Relaxed structures: In0.1875Al0.125Ga0.6875As/In0.125Al0.125Ga0.75As0.9375Sb0.0625 on GaAs(001)

Each layer is strained to the substrate's lattice, and an alloy is one quasirandom cell.

Bulk In0.125Al0.125Ga0.75As0.9375Sb0.0625, strained in its (001) plane (2 Al, 15 As, 12 Ga, 2 In and 1 Sb atoms), relaxed in r2SCAN+rVV10:
32
Lattice="7.9917 0 0 0 7.9917 0 0 0 11.6302" pbc="T T T"
Ga 4.097 4.004 0.623
Ga 7.881 4.008 0.609
Ga 4.021 7.972 0.71
In 7.972 7.979 0.711
Sb 1.989 4.066 2.089
As 5.992 3.994 2.17
As 2.093 7.896 2.186
As 5.903 0.009 2.272
Ga 5.978 5.979 3.65
Al 5.975 2.02 3.662
Ga 2.013 6.042 3.732
In 2.006 1.929 3.754
As 4.012 5.996 5.135
As 7.974 6.013 5.112
As 4.109 2.001 5.225
As 7.869 1.993 5.206
Ga 4.007 4.017 6.572
Ga 7.977 4.022 6.572
Ga 4.026 7.975 6.594
Al 7.97 7.98 6.585
As 2.011 4 7.977
As 5.978 4.013 7.996
As 2.001 7.99 7.996
As 5.999 7.978 8.013
Ga 2.019 2.013 9.422
Ga 5.977 1.997 9.398
Ga 2.02 5.981 9.423
Ga 5.978 5.996 9.402
As 7.974 2.064 10.787
As 7.968 5.928 10.77
As 4.017 1.977 10.875
As 4.028 6.008 10.857

A superlattice of the two layers (5 Al, 46 As, 34 Ga, 9 In and 2 Sb atoms), relaxed in r2SCAN:
96
Lattice="7.9917 0 0 0 7.9917 0 0 0 34.8832" pbc="T T T"
Ga 7.971 4.026 0.724
Ga 4.016 4.026 0.811
In 4.039 7.965 0.802
In 7.944 7.966 0.788
As 1.964 4.009 2.171
As 6.027 4.032 2.219
As 1.991 0.002 2.367
As 5.997 7.98 2.458
Ga 1.971 2.056 3.673
Ga 6.018 2.069 3.701
Ga 1.968 5.948 3.683
Ga 6.015 5.94 3.744
As 3.987 2.112 5.046
As 0.005 2.014 5.144
As 3.978 5.893 5.065
As 0.01 5.986 5.161
Al 0.003 0.005 6.576
In 3.989 0.01 6.564
Ga 0.005 3.997 6.56
Ga 3.988 3.998 6.557
As 1.996 3.987 7.961
As 5.994 3.997 7.957
As 1.898 0.001 8.098
As 6.086 0.003 8.09
Al 1.978 2.043 9.426
Ga 6.012 2.049 9.433
Ga 1.979 5.937 9.423
Ga 6.011 5.946 9.43
As 0.008 2.115 10.85
As 3.987 2.088 10.796
As 3.99 5.912 10.803
As 0.004 5.885 10.855
In 0.019 0.007 12.346
In 3.974 0.008 12.333
Ga 3.992 3.995 12.301
Ga 0.001 3.996 12.382
As 2.031 3.995 13.78
As 5.959 3.989 13.755
As 5.986 0.013 13.92
As 2.003 0.004 13.996
Ga 5.966 2.035 15.246
Ga 5.968 5.963 15.203
Ga 2.024 2.059 15.3
Ga 2.024 5.935 15.29
As 7.965 2.093 16.63
As 7.949 5.898 16.591
As 4.022 1.999 16.734
As 4.043 5.983 16.694
Ga 4.108 4.008 18.112
Ga 7.87 4.013 18.091
In 7.967 7.974 18.136
Ga 4.028 7.966 18.154
Sb 1.987 4.07 19.547
As 5.994 3.994 19.65
As 2.089 7.89 19.613
As 5.909 0.006 19.712
Al 5.977 2.011 21.108
Ga 5.98 5.986 21.099
In 2.005 1.921 21.183
Ga 2.011 6.048 21.172
As 7.976 6.015 22.549
As 7.873 1.99 22.638
As 4.01 5.997 22.568
As 4.106 1.997 22.653
Ga 4.007 4.014 23.998
Ga 7.977 4.02 23.997
Ga 4.027 7.974 24.015
Al 7.972 7.98 24.008
As 2.01 3.998 25.397
As 5.979 4.011 25.419
As 2.002 7.989 25.405
As 6.001 7.976 25.421
Ga 2.016 2.003 26.826
Ga 5.978 1.987 26.805
Ga 2.017 5.987 26.828
Ga 5.979 6.003 26.812
As 7.976 2.043 28.188
As 7.97 5.943 28.175
As 4.015 1.962 28.269
As 4.025 6.019 28.253
Ga 4.098 4 29.61
Ga 7.883 4.002 29.602
Ga 4.02 7.971 29.752
In 7.978 7.978 29.772
As 5.99 3.985 31.137
Sb 1.993 4.052 31.064
As 2.105 7.894 31.248
As 5.896 0.006 31.32
Ga 5.976 5.936 32.64
Al 5.968 2.052 32.662
Ga 2.026 5.994 32.735
In 2.022 1.96 32.776
As 4.023 5.894 34.128
As 7.974 5.926 34.071
As 4.127 2.102 34.237
As 7.862 2.074 34.177
